Relaxed surfaces of SiP4B4C (R3m)

Miller indices refer to the conventional cell with roughly a = 3.2 Å, c = 39.0 Å. A slab's termination, or an adsorbate's site, needn't be the most stable one. Unless it was free, the lattice is the bulk crystal's, which may come from another functional.

A (11-20) slab (28 B, 7 C, 28 P and 7 Si atoms), relaxed in r2SCAN:
70
Lattice="5.5147 0 0 1.8382 13.0946 0 0 0 23.2718" pbc="T T F"
P 5.539 2.282 6.636
P 3.701 4.92 6.656
P 1.858 7.546 6.666
P 5.549 10.211 6.704
B 3.859 3.065 7.135
B 2.009 5.693 7.143
B 5.69 8.348 7.136
C 3.6 12.484 7.06
Si 0.14 0.109 7.235
B 3.835 10.984 7.184
P 2.717 2.267 8.425
B 0.876 2.904 8.393
P 0.863 4.869 8.407
B 4.564 5.558 8.398
P 4.547 7.514 8.408
B 2.718 8.166 8.417
P 2.705 10.104 8.434
B 6.408 10.85 8.459
C 6.374 12.507 8.53
Si 4.576 13.088 8.474
P 5.489 2.271 10.026
B 3.653 2.939 10.039
P 3.649 4.901 10.016
B 1.804 5.54 10.034
P 1.802 7.504 10.02
B 5.48 8.168 10.04
P 5.485 10.123 10.035
B 3.655 10.849 10.053
C 3.658 12.532 10.076
Si 7.341 13.065 10.094
P 2.732 2.276 11.636
B 0.888 2.924 11.636
P 0.882 4.886 11.636
B 4.559 5.547 11.636
P 4.557 7.507 11.636
B 2.716 8.158 11.636
P 2.724 10.12 11.636
B 6.402 10.825 11.636
C 6.398 12.511 11.636
Si 4.57 13.069 11.636
P 5.489 2.271 13.246
B 3.653 2.939 13.232
B 1.804 5.54 13.238
B 5.48 8.168 13.232
P 5.485 10.123 13.237
B 3.655 10.849 13.219
C 3.658 12.532 13.196
Si 7.341 13.065 13.178
P 3.649 4.901 13.256
P 1.802 7.504 13.252
C 6.374 12.507 14.741
P 2.717 2.267 14.847
P 2.705 10.104 14.838
B 6.408 10.85 14.813
Si 4.576 13.088 14.798
B 0.876 2.904 14.879
P 0.863 4.869 14.865
B 4.564 5.558 14.874
P 4.547 7.514 14.864
B 2.718 8.166 14.855
Si 0.14 0.109 16.037
B 3.859 3.065 16.136
B 2.009 5.693 16.129
B 5.69 8.348 16.136
B 3.835 10.984 16.088
C 3.6 12.484 16.212
P 5.539 2.282 16.636
P 3.701 4.92 16.616
P 1.858 7.546 16.606
P 5.549 10.211 16.568

A (0001) slab (4 B, 1 C, 4 P and 1 Si atoms), relaxed in r2SCAN with the first 3 atoms held:
10
Lattice="3.1839 0 0 -1.592 2.7574 0 0 0 24.5209" pbc="T T F"
B 0 1.838 10.139
P 0 1.838 12.104
B 0 0 12.761
P 0 0 6.958
B 1.592 0.919 7.498
P 1.592 0.919 9.494
P 0 0 14.725
B 1.592 0.919 15.424
C 1.592 0.919 17.154
Si 0 1.838 17.655

A (0 1 -1 20) slab (28 B, 7 C, 28 P and 7 Si atoms), relaxed in r2SCAN with the first 30 atoms held:
70
Lattice="3.1839 0 0 0 22.5695 0 0 0 23.6313" pbc="T T F"
Si 0 18.077 10.06
C 1.592 17.013 10.151
B 0 0.213 10.33
P 1.592 3.6 10.331
B 0 4.729 10.333
P 1.592 8.115 10.333
B 0 9.245 10.335
P 1.592 12.628 10.331
P 1.592 21.653 10.328
B 0 13.785 10.372
Si 1.592 15.831 11.659
C 0 14.767 11.75
P 0 1.354 11.931
B 1.592 2.484 11.932
P 0 5.869 11.933
B 1.592 6.999 11.935
P 0 10.382 11.931
P 0 19.407 11.928
B 1.592 20.537 11.929
B 1.592 11.54 11.972
Si 0 13.585 13.259
C 1.592 12.521 13.35
B 0 0.238 13.532
P 1.592 3.623 13.533
B 0 4.753 13.535
P 1.592 8.136 13.531
P 1.592 17.162 13.528
B 0 18.291 13.529
P 1.592 21.678 13.531
B 0 9.294 13.572
P 1.592 3.537 6.961
P 1.592 8.05 6.974
P 1.592 12.568 6.971
P 1.592 17.086 6.952
C 1.592 21.541 7.168
Si 0 22.346 7.173
B 0 4.485 7.447
B 0 8.999 7.456
B 0 13.518 7.452
B 0 18.044 7.491
C 0 19.22 8.545
Si 1.592 20.244 8.458
P 0 1.39 8.723
B 1.592 2.492 8.701
P 0 5.886 8.719
B 1.592 6.995 8.713
P 0 10.405 8.72
B 1.592 11.514 8.716
P 0 14.92 8.71
B 1.592 16.062 8.766
C 0 10.393 14.893
Si 1.592 11.406 14.869
P 0 1.386 15.142
B 1.592 2.492 15.145
P 0 14.909 15.148
B 1.592 16.02 15.143
P 0 19.447 15.148
B 1.592 20.555 15.148
P 0 5.904 15.175
B 1.592 7.042 15.229
Si 0 9.055 16.169
C 1.592 8.254 16.296
B 0 4.473 16.414
B 0 13.463 16.362
B 0 18.034 16.404
B 0 22.551 16.409
P 1.592 3.525 16.896
P 1.592 12.545 16.874
P 1.592 17.09 16.881
P 1.592 21.607 16.893

A (10-11) slab (32 B, 8 C, 32 P and 8 Si atoms), relaxed in r2SCAN with the first 32 atoms held:
80
Lattice="6.3679 0 0 -1.592 13.1268 0 0 0 24.3063" pbc="T T F"
P 1.592 10.32 10.161
P 4.776 10.32 10.161
B 1.592 8.366 10.298
B 4.776 8.366 10.298
P 1.592 2.479 10.711
P 4.776 2.479 10.711
Si 1.592 0.191 10.872
Si 4.776 0.191 10.872
P 0 7.775 11.261
P 3.184 7.775 11.261
B 0 5.815 11.398
B 3.184 5.815 11.398
C 1.592 12.841 11.827
C 4.776 12.841 11.827
B 1.592 11.152 11.945
B 4.776 11.152 11.945
P 1.592 5.224 12.361
P 4.776 5.224 12.361
B 1.592 3.263 12.499
B 4.776 3.263 12.499
P 0 10.514 12.911
P 3.184 10.514 12.911
B 0 8.559 13.049
B 3.184 8.559 13.049
P 0 2.672 13.462
P 3.184 2.672 13.462
Si 0 0.384 13.622
Si 3.184 0.384 13.622
P 1.592 7.968 14.011
P 4.776 7.968 14.011
B 1.592 6.008 14.149
B 4.776 6.008 14.149
P 2.027 4.79 6.761
P 4.332 4.801 6.768
B 1.683 3.047 7.321
B 4.687 3.055 7.322
P 0.444 10.134 7.368
P 2.735 10.141 7.365
B 0.058 8.378 7.839
B 3.126 8.39 7.841
P -0.001 2.317 7.879
P 3.187 2.108 7.955
Si 1.593 12.97 7.985
Si 0 0.038 8.331
P 4.773 7.624 8.431
P 1.595 7.479 8.451
B 1.627 5.553 8.606
B 4.739 5.636 8.579
C 0.01 12.628 9.094
C 3.174 12.628 9.096
B 0.008 10.979 9.21
B 3.175 10.979 9.211
P -0.009 5.031 9.542
P 3.193 5.036 9.623
B -0.007 3.079 9.76
B 3.191 3.083 9.76
C 0.005 13.026 14.53
C 3.179 13.022 14.529
B 0.003 11.387 14.679
B 3.181 11.386 14.677
P 0 5.372 15.126
P 3.184 5.373 15.124
B -0.009 3.413 15.297
B 3.193 3.415 15.293
P 1.592 10.602 15.648
P 4.776 10.674 15.628
B 4.776 8.768 15.834
B 1.591 8.641 15.858
Si 1.597 0.717 16.315
Si 4.771 0.712 16.311
P 1.595 2.947 16.326
P 4.773 2.932 16.336
B -0.728 6.452 16.527
B 3.912 6.453 16.526
P -0.034 8.152 16.863
P 3.217 8.152 16.862
B 1.591 11.842 17.008
B 4.776 11.871 17.024
C 0.001 0.122 17.067
C 3.182 0.095 17.063

A (0 1 -1 11) slab (20 B, 5 C, 20 P and 5 Si atoms), relaxed in r2SCAN with the first 19 atoms held:
50
Lattice="3.1839 0 0 1.592 16.5435 0 0 0 24.4904" pbc="T T F"
B 3.184 3.115 10.324
P 1.592 2.033 10.65
B 3.184 12.698 10.757
P 1.592 11.617 11.083
B 1.592 5.785 11.225
P 3.184 4.666 11.522
B 1.592 15.336 11.632
Si 3.184 8.116 11.864
P 3.184 14.255 11.958
C 1.592 7.125 12.259
B 1.592 1.429 12.507
P 3.184 0.347 12.833
B 1.592 11.013 12.939
P 3.184 9.932 13.265
B 3.184 4.1 13.408
P 1.592 2.98 13.704
B 3.184 13.651 13.814
Si 1.592 6.431 14.046
P 1.592 12.57 14.141
P 3.184 7.895 7.037
B 1.592 8.97 7.282
Si 3.184 11.362 7.357
P 1.592 1.014 7.487
B 3.184 2.045 7.648
C 1.592 10.395 7.911
P 3.184 3.796 8.345
B 1.592 4.783 8.394
P 3.184 13.246 8.778
B 1.592 14.258 8.866
B 3.184 7.496 9.044
P 1.592 6.394 9.338
B 1.592 0.452 9.432
Si 1.592 9.777 9.707
P 1.592 15.927 9.751
C 3.184 8.789 10.091
C 3.184 5.455 14.307
B 1.592 16.223 14.698
P 3.184 15.172 14.998
B 3.184 9.305 15.153
P 1.592 8.229 15.491
C 1.592 3.546 15.819
B 1.592 2.026 15.91
Si 3.184 4.552 15.934
B 1.592 11.857 16.027
P 3.184 1.015 16.085
P 3.184 10.804 16.423
B 3.184 14.184 16.616
B 1.592 6.964 16.904
P 1.592 13.43 17.336
P 3.184 6.132 17.583

A (01-15) slab (16 B, 4 C, 16 P and 4 Si atoms), relaxed in r2SCAN with the first 20 atoms held:
40
Lattice="3.1839 0 0 1.592 13.8776 0 0 0 22.287" pbc="T T F"
Si 3.184 12.962 9.462
B 3.184 2.173 9.572
B 1.592 4.952 9.573
B 3.184 7.731 9.574
B 1.592 10.549 9.589
C 1.592 12.146 10.149
P 1.592 1.249 10.221
P 3.184 4.029 10.223
P 1.592 6.806 10.223
P 3.184 9.579 10.223
Si 1.592 12.049 12.064
B 1.592 1.26 12.173
B 3.184 4.039 12.175
B 1.592 6.817 12.176
B 3.184 9.636 12.191
P 3.184 0.336 12.823
P 1.592 3.115 12.824
P 3.184 5.893 12.825
P 1.592 8.666 12.824
C 3.184 11.233 12.751
Si 1.592 13.766 6.653
B 3.184 5.825 7.14
B 1.592 8.61 7.182
B 1.592 3.036 7.299
B 3.184 11.48 7.367
P 1.592 4.915 7.516
P 3.184 7.672 7.494
P 1.592 10.447 7.532
C 3.184 12.984 7.542
P 3.184 2.066 7.554
Si 3.184 11.097 14.621
B 3.184 0.139 14.832
B 1.592 3.02 14.833
B 3.184 5.809 14.794
C 1.592 10.139 14.88
B 1.592 8.607 14.975
P 3.184 2.041 15.264
P 1.592 4.891 15.402
P 3.184 7.635 15.444
P 3.184 13.14 15.58

A (01-18) slab (20 B, 5 C, 20 P and 5 Si atoms), relaxed in r2SCAN with the first 20 atoms held:
50
Lattice="3.1839 0 0 0 15.0178 0 0 0 25.6337" pbc="T T F"
P 1.592 6.121 10.709
B 1.592 9.917 10.732
Si 0 12.316 11.025
P 0 8.852 11.189
C 1.592 11.392 11.561
B 1.592 0.321 11.669
P 0 14.316 12.148
B 0 3.057 12.151
P 1.592 2.035 12.631
B 1.592 5.794 12.633
P 0 4.77 13.113
B 0 8.567 13.137
Si 1.592 10.966 13.43
P 1.592 7.502 13.593
C 0 10.042 13.965
B 0 13.988 14.073
B 1.592 1.707 14.555
P 1.592 12.966 14.553
P 0 0.685 15.035
B 0 4.443 15.038
P 0 1.922 7.26
B 1.592 2.958 7.269
B 0 5.749 7.566
P 1.592 4.793 7.712
B 1.592 8.48 8.029
P 0 7.513 8.196
Si 1.592 13.674 8.51
P 1.592 10.213 8.697
B 0 11.252 8.713
C 0 12.706 9.117
B 0 1.604 9.258
P 1.592 0.591 9.744
B 1.592 4.385 9.763
P 0 3.344 10.204
B 0 7.149 10.246
P 1.592 3.418 15.512
B 1.592 7.253 15.559
Si 0 9.752 15.831
P 0 6.152 15.993
C 1.592 8.79 16.242
B 1.592 12.567 16.509
B 0 0.362 17.035
P 0 11.575 17.099
P 1.592 14.345 17.274
B 1.592 3.089 17.451
P 0 2.087 17.948
Si 1.592 8.131 17.954
B 0 5.888 18.152
P 1.592 4.826 18.31
C 0 7.437 18.416

A (20-25) slab (64 B, 16 C, 64 P and 16 Si atoms), relaxed in r2SCAN with the first 70 atoms held:
160
Lattice="6.3679 0 0 -1.592 26.5893 0 0 0 23.6231" pbc="T T F"
C 0 26.211 9.615
C 3.184 26.211 9.615
B 0 3.222 9.916
B 3.184 3.222 9.916
B 1.592 8.546 9.915
B 4.776 8.546 9.915
B 1.592 19.179 9.915
B 4.776 19.179 9.915
B 0 24.544 9.907
B 3.184 24.544 9.907
Si 0 13.531 9.973
Si 3.184 13.531 9.973
P 1.592 2.734 10.935
P 4.776 2.734 10.935
P 0 8.058 10.934
P 3.184 8.058 10.934
P 0 18.691 10.934
P 3.184 18.691 10.934
P 1.592 24.009 10.934
P 4.776 24.009 10.934
C 1.592 13.155 10.973
C 4.776 13.155 10.973
Si 1.592 0.474 11.331
Si 4.776 0.474 11.331
B 0 6.122 11.273
B 3.184 6.122 11.273
B 1.592 11.488 11.265
B 4.776 11.488 11.265
B 0 16.755 11.274
B 3.184 16.755 11.274
B 1.592 22.079 11.273
B 4.776 22.079 11.273
C 0 0.099 12.33
C 3.184 0.099 12.33
P 1.592 5.635 12.292
P 4.776 5.635 12.292
P 0 10.953 12.292
P 3.184 10.953 12.292
P 1.592 16.267 12.293
P 4.776 16.267 12.293
P 0 21.591 12.292
P 3.184 21.591 12.292
B 1.592 3.698 12.632
B 4.776 3.698 12.632
B 0 9.023 12.631
B 3.184 9.023 12.631
B 0 19.655 12.631
B 3.184 19.655 12.631
B 1.592 25.021 12.623
B 4.776 25.021 12.623
Si 1.592 14.007 12.689
Si 4.776 14.007 12.689
P 1.592 8.534 13.65
P 4.776 8.534 13.65
P 0 3.21 13.651
P 3.184 3.21 13.651
C 0 13.632 13.688
C 3.184 13.632 13.688
P 1.592 19.168 13.65
P 4.776 19.168 13.65
P 0 24.486 13.65
P 3.184 24.486 13.65
B 1.592 6.599 13.989
B 4.776 6.599 13.989
B 0 11.965 13.981
B 3.184 11.965 13.981
B 1.592 17.231 13.99
B 4.776 17.231 13.99
B 0 22.556 13.989
B 3.184 22.556 13.989
P 1.168 4.687 6.729
P 5.217 4.692 6.736
P 4.316 15.288 6.746
P 0.456 10.01 6.81
P 2.742 9.998 6.818
P 2.006 15.301 6.762
P 0.444 20.609 6.775
P 2.756 20.604 6.752
Si 1.642 13.08 7.237
C 2.431 25.59 7.169
C 3.947 25.581 7.171
B 1.731 24.281 7.43
B 4.639 24.265 7.426
B 1.527 3.017 7.477
B 4.843 3.022 7.472
B 0.059 8.322 7.475
B 3.124 8.302 7.468
B 0.068 18.927 7.472
B 3.122 18.932 7.464
Si 4.72 13.315 7.666
P 3.184 2.31 8.119
P 4.778 7.614 8.138
P 4.777 18.238 8.137
P 0.003 23.657 8.092
P 0 2.162 8.182
P 1.588 7.475 8.176
C -0.001 12.701 8.249
P 1.598 18.091 8.188
P 3.183 23.358 8.203
C 3.171 12.59 8.31
B 1.557 5.577 8.526
B 4.812 5.653 8.486
B 0.015 11.051 8.53
B 1.647 16.183 8.522
B 4.739 16.261 8.478
B 3.154 21.493 8.548
B 0.034 21.662 8.469
B 3.163 10.993 8.577
Si 1.666 26.549 8.575
Si 4.712 26.506 8.602
P 3.193 5.145 9.512
P 4.783 10.453 9.53
P -0.002 15.776 9.508
P 4.795 21.1 9.511
P -0.01 5.159 9.585
P 1.581 10.472 9.597
P 3.201 15.801 9.594
P 1.573 21.112 9.583
Si 0.04 0.946 13.983
Si 3.171 0.959 14.02
C 4.775 0.625 14.95
C 1.607 0.482 14.968
P -0.002 6.075 15.031
P 3.178 6.055 15.038
P 4.775 11.29 15.02
P 1.592 11.357 14.989
P 1.592 22.083 15.032
P 0.002 16.764 15.054
P 3.181 16.76 15.051
P 4.776 22.01 15.051
B 0.005 25.449 15.347
B 3.204 25.612 15.329
B 0.003 4.134 15.406
B 3.159 4.105 15.402
B 4.775 9.367 15.429
B 1.592 9.491 15.397
Si 0.004 14.519 15.383
Si 3.18 14.517 15.381
B 4.771 20.048 15.407
B 1.601 20.177 15.388
B 4.776 12.672 16.237
C 1.592 14.078 16.237
C 4.776 14.061 16.215
Si 5.315 1.756 16.3
B 0.726 7.279 16.323
B 2.455 7.274 16.32
B 1.592 12.693 16.255
B 0.732 17.976 16.349
B 2.454 17.968 16.349
B 2.332 23.296 16.318
B 4.048 23.258 16.319
P 1.637 25.03 16.378
P 4.755 24.985 16.377
Si 1.249 1.5 16.538
P 1.586 3.713 16.507
P 0.03 9.003 16.485
P 3.151 8.999 16.485
P 0.025 19.685 16.467
P 3.162 19.672 16.47
P 4.735 3.841 16.56
